Relaxed point defects in NaZr2S4 (R-3m)

Each is one defect in a periodic cell, named by the atoms that it adds and removes. Nearby atoms may have rearranged, and its site needn't be the most stable one. Unless it was free, the lattice is the bulk crystal's, which may come from another functional.

One S vacancy (Na7S27Zr14), relaxed in r2SCAN:
48
Lattice="9.1861 -3.1821 0 -7.3489 -6.3643 0 -1.8372 -1.0607 -12.8833" pbc="T T T"
Na -5.512 -7.421 -12.88
Na -1.841 -7.428 -12.879
Na -3.671 -4.245 -12.879
Na -1.837 -1.061 -12.869
S -1.857 -9.538 -11.033
S -7.332 -6.352 -11.033
S -3.675 -6.365 -11.008
S 0.013 -6.395 -11.011
S 3.695 -6.338 -11.011
S -1.835 -3.204 -11.033
S 1.804 -3.178 -11.011
Zr 0.002 -8.493 -9.486
Zr 5.517 -5.299 -9.486
Zr -0.007 -2.12 -9.485
Zr -3.677 -8.48 -9.442
Zr -5.505 -5.304 -9.442
Zr -1.841 -5.309 -9.442
Zr 1.837 -5.304 -9.44
S -1.811 -7.464 -8.027
S 1.812 -7.456 -8.026
S -5.559 -7.428 -8.027
S -3.654 -4.201 -8.027
S -0.015 -4.206 -8.026
S 3.714 -4.248 -8.026
S -7.352 -6.366 -4.859
S -3.676 -6.364 -4.859
S 0.002 -6.365 -4.857
S 3.674 -6.363 -4.856
S -1.836 -3.177 -4.861
S 1.836 -3.184 -4.856
S 5.514 -3.184 -4.86
Zr -0.001 -8.487 -3.428
Zr -5.515 -5.305 -3.433
Zr -1.838 -5.301 -3.44
Zr 1.838 -5.305 -3.433
Zr 5.513 -5.304 -3.43
Zr 0.001 -2.12 -3.428
Zr 3.676 -2.122 -3.435
S -1.84 -7.421 -1.868
S 1.838 -7.426 -1.862
S -3.672 -4.244 -1.868
S -0.002 -4.246 -1.866
S 3.675 -4.242 -1.864
S 7.348 -4.242 -1.86
S 1.838 -1.061 -1.864
Na 3.686 -6.367 -0.003
Na 1.829 -3.191 -0.003
Na 5.508 -3.169 -0.003
